Relaxed structures: Pnnm RuP2(010) on Pm-3m LaAlO3(110)

4 cells of RuP2(010) on 3 of LaAlO3(110), with [100] along [1-10]; the film is strained by +4.6% and −2.0% in the plane and −0.8% along its normal. The learned potential PET-MAD placed the film on the substrate, for up to three pairs of terminations. DFT then relaxed up to 6 Å on each side of the interface, with the rest of the substrate held and the rest of the film rigid, and the same atoms of each slab alone.

The interface (21 Al, 21 La, 63 O, 64 P and 32 Ru atoms), relaxed in r2SCAN+rVV10:
201
Lattice="0 5.3384 0 -11.3245 0 0 0 0 56" pbc="T T F"
O -9.436 4.324 7.363
O -5.662 4.324 7.363
O -1.887 4.324 7.363
O -7.549 2.528 8.263
O -3.774 2.528 8.263
O 0.001 2.528 8.263
La -7.549 5.275 8.327
La -3.774 5.275 8.327
La 0.001 5.275 8.327
Al -9.435 2.824 8.436
Al -5.661 2.824 8.436
Al -1.886 2.824 8.436
O -9.435 1.278 9.571
O -5.661 1.278 9.571
O -1.886 1.278 9.571
O -9.437 3.895 9.889
O -5.662 3.895 9.889
O -1.887 3.895 9.889
Al -9.436 0.003 11.046
O -7.549 0.019 11.047
Al -5.661 0.003 11.046
O -3.774 0.019 11.047
Al -1.886 0.003 11.046
O 0 0.019 11.047
La -7.551 2.647 11.072
La -3.777 2.647 11.072
La -0.002 2.647 11.072
O -9.436 1.38 12.34
O -5.662 1.38 12.34
O -1.887 1.38 12.34
O -9.435 4.064 12.455
O -5.66 4.064 12.455
O -1.885 4.064 12.455
La -7.55 0 13.723
La -3.775 0 13.723
La 0 0 13.723
Al -9.437 2.669 13.723
O -7.55 2.669 13.723
Al -5.662 2.669 13.723
O -3.775 2.669 13.723
Al -1.887 2.669 13.723
O 0 2.669 13.723
O -9.437 1.335 15.057
O -5.662 1.335 15.057
O -1.887 1.335 15.057
O -9.437 4.004 15.057
O -5.662 4.004 15.057
O -1.887 4.004 15.057
Al -9.437 0 16.392
O -7.55 0 16.392
Al -5.662 0 16.392
O -3.775 0 16.392
Al -1.887 0 16.392
O 0 0 16.392
La -7.55 2.669 16.392
La -3.775 2.669 16.392
La 0 2.669 16.392
O -9.437 1.335 17.727
O -5.662 1.335 17.727
O -1.887 1.335 17.727
O -9.437 4.004 17.727
O -5.662 4.004 17.727
O -1.887 4.004 17.727
La -7.55 0 19.061
La -3.775 0 19.061
La 0 0 19.061
Al -9.437 2.669 19.061
O -7.55 2.669 19.061
Al -5.662 2.669 19.061
O -3.775 2.669 19.061
Al -1.887 2.669 19.061
O 0 2.669 19.061
O -9.437 4.066 20.34
O -5.671 4.057 20.343
O -1.878 4.057 20.343
O -9.437 1.391 20.463
O -5.657 1.386 20.462
O -1.892 1.386 20.462
Al -9.437 0.001 21.74
O -7.543 0.036 21.743
O -0.006 0.035 21.743
La -7.541 2.658 21.716
La -3.775 2.662 21.734
La -0.009 2.658 21.716
Al -5.655 5.331 21.741
O -3.775 5.338 21.725
Al -1.895 5.331 21.741
O -9.437 3.916 22.925
O -5.66 3.917 22.94
O -1.889 3.917 22.941
O -9.438 1.199 23.252
O -5.602 1.207 23.253
O -1.947 1.207 23.253
O -7.542 2.598 24.246
O -0.008 2.601 24.246
Al -9.437 2.737 24.295
Al -5.66 2.741 24.336
O -3.775 2.717 24.323
Al -1.89 2.741 24.337
La -7.548 5.237 24.436
La -0.002 5.237 24.437
La -3.775 5.28 24.466
O -9.435 4.081 25.535
O -5.763 4.099 25.579
O -1.787 4.099 25.581
P -5.192 1.604 26.922
P -2.342 1.604 26.921
P -10.835 1.61 26.951
P -8.023 1.61 26.952
Ru -3.766 3.345 27.737
Ru -9.429 3.395 27.666
Ru -6.551 3.387 27.679
Ru -0.983 3.386 27.68
P -10.845 5.216 28.363
P -8.013 5.216 28.363
P -5.185 5.208 28.36
P -2.349 5.208 28.361
P -9.428 2.585 29.786
P -6.622 2.581 29.787
P -3.767 2.571 29.814
P -0.911 2.581 29.787
Ru -10.844 0.767 30.545
Ru -8.014 0.766 30.545
Ru -5.184 0.785 30.533
Ru -2.349 0.785 30.533
P -9.429 4.329 31.265
P -6.602 4.333 31.263
P -3.766 4.347 31.262
P -0.931 4.334 31.263
P -10.844 1.658 32.72
P -8.013 1.658 32.72
P -5.182 1.658 32.72
P -2.351 1.658 32.72
Ru -9.429 3.452 33.455
Ru -6.598 3.452 33.455
Ru -3.767 3.452 33.455
Ru -0.935 3.452 33.455
P -10.844 5.246 34.185
P -8.013 5.246 34.185
P -5.182 5.246 34.185
P -2.351 5.246 34.185
P -9.428 2.576 35.645
P -6.597 2.576 35.645
P -3.766 2.576 35.645
P -0.935 2.576 35.645
Ru -10.844 0.782 36.378
Ru -8.013 0.782 36.378
Ru -5.182 0.782 36.378
Ru -2.351 0.782 36.378
P -9.429 4.327 37.11
P -6.598 4.327 37.11
P -3.767 4.327 37.11
P -0.936 4.327 37.11
P -10.844 1.658 38.566
P -8.013 1.658 38.566
P -5.182 1.658 38.566
P -2.351 1.658 38.566
Ru -9.429 3.452 39.301
Ru -6.598 3.452 39.301
Ru -3.767 3.452 39.301
Ru -0.935 3.452 39.301
P -10.844 5.246 40.031
P -8.013 5.246 40.031
P -5.182 5.246 40.031
P -2.351 5.246 40.031
P -9.428 2.576 41.491
P -6.597 2.576 41.491
P -3.766 2.576 41.491
P -0.935 2.576 41.491
Ru -10.844 0.782 42.224
Ru -8.013 0.782 42.224
Ru -5.182 0.782 42.224
Ru -2.351 0.782 42.224
P -9.429 4.327 42.956
P -6.598 4.327 42.956
P -3.767 4.327 42.956
P -0.936 4.327 42.956
P -10.842 1.676 44.41
P -8.011 1.676 44.41
P -5.179 1.676 44.41
P -2.348 1.676 44.41
Ru -9.427 3.45 45.125
Ru -6.596 3.45 45.125
Ru -3.765 3.45 45.125
Ru -0.934 3.45 45.125
P -10.842 5.245 45.849
P -8.011 5.245 45.849
P -5.18 5.245 45.849
P -2.349 5.245 45.849
P -9.428 2.541 47.335
P -6.596 2.541 47.335
P -3.765 2.541 47.335
P -0.934 2.541 47.335
Ru -10.846 0.717 47.942
Ru -8.015 0.717 47.942
Ru -5.184 0.717 47.942
Ru -2.353 0.717 47.942
P -9.429 4.317 48.718
P -6.598 4.317 48.718
P -3.767 4.317 48.718
P -0.936 4.317 48.718

The strained slab of Pnnm RuP2(010) alone (64 P and 32 Ru atoms), relaxed in r2SCAN+rVV10:
96
Lattice="0 5.3384 0 -11.3245 0 0 0 0 35.84" pbc="T T F"
P -10.844 1.699 6.967
P -8.013 1.698 6.966
P -5.183 1.699 6.968
P -2.35 1.699 6.967
Ru -9.428 3.406 7.838
Ru -6.597 3.406 7.837
Ru -3.766 3.406 7.837
Ru -0.935 3.406 7.837
P -10.844 5.281 8.407
P -8.013 5.281 8.407
P -5.182 5.28 8.407
P -2.35 5.28 8.407
P -9.428 2.607 9.896
P -6.597 2.607 9.896
P -3.766 2.607 9.895
P -0.935 2.607 9.896
Ru -10.844 0.815 10.626
Ru -8.013 0.815 10.626
Ru -5.182 0.815 10.626
Ru -2.35 0.815 10.626
P -9.428 4.374 11.351
P -6.597 4.374 11.351
P -3.766 4.374 11.35
P -0.935 4.374 11.35
P -10.844 1.682 12.807
P -8.013 1.682 12.807
P -5.182 1.682 12.807
P -2.351 1.682 12.807
Ru -9.428 3.476 13.543
Ru -6.597 3.476 13.543
Ru -3.766 3.476 13.543
Ru -0.935 3.476 13.543
P -10.844 5.27 14.273
P -8.012 5.27 14.273
P -5.181 5.27 14.273
P -2.35 5.27 14.273
P -9.428 2.6 15.732
P -6.597 2.6 15.732
P -3.766 2.6 15.732
P -0.935 2.6 15.732
Ru -10.844 0.806 16.465
Ru -8.013 0.806 16.465
Ru -5.181 0.806 16.465
Ru -2.35 0.806 16.465
P -9.429 4.351 17.198
P -6.597 4.351 17.198
P -3.766 4.351 17.198
P -0.935 4.351 17.198
P -10.844 1.682 18.654
P -8.013 1.682 18.654
P -5.182 1.682 18.654
P -2.351 1.682 18.654
Ru -9.428 3.476 19.389
Ru -6.597 3.476 19.389
Ru -3.766 3.476 19.389
Ru -0.935 3.476 19.389
P -10.844 5.27 20.119
P -8.012 5.27 20.119
P -5.181 5.27 20.119
P -2.35 5.27 20.119
P -9.428 2.6 21.578
P -6.597 2.6 21.578
P -3.766 2.6 21.578
P -0.935 2.6 21.578
Ru -10.844 0.806 22.312
Ru -8.013 0.806 22.312
Ru -5.181 0.806 22.312
Ru -2.35 0.806 22.312
P -9.429 4.351 23.044
P -6.597 4.351 23.044
P -3.766 4.351 23.044
P -0.935 4.351 23.044
P -10.841 1.7 24.497
P -8.01 1.7 24.497
P -5.179 1.7 24.497
P -2.348 1.7 24.497
Ru -9.427 3.474 25.212
Ru -6.596 3.474 25.212
Ru -3.764 3.474 25.212
Ru -0.933 3.474 25.212
P -10.842 5.269 25.936
P -8.011 5.269 25.936
P -5.18 5.269 25.936
P -2.349 5.269 25.936
P -9.427 2.565 27.422
P -6.596 2.565 27.422
P -3.765 2.565 27.422
P -0.934 2.565 27.422
Ru -10.845 0.742 28.03
Ru -8.014 0.742 28.03
Ru -5.183 0.742 28.03
Ru -2.352 0.742 28.03
P -9.429 4.341 28.806
P -6.598 4.341 28.806
P -3.767 4.341 28.806
P -0.935 4.341 28.806
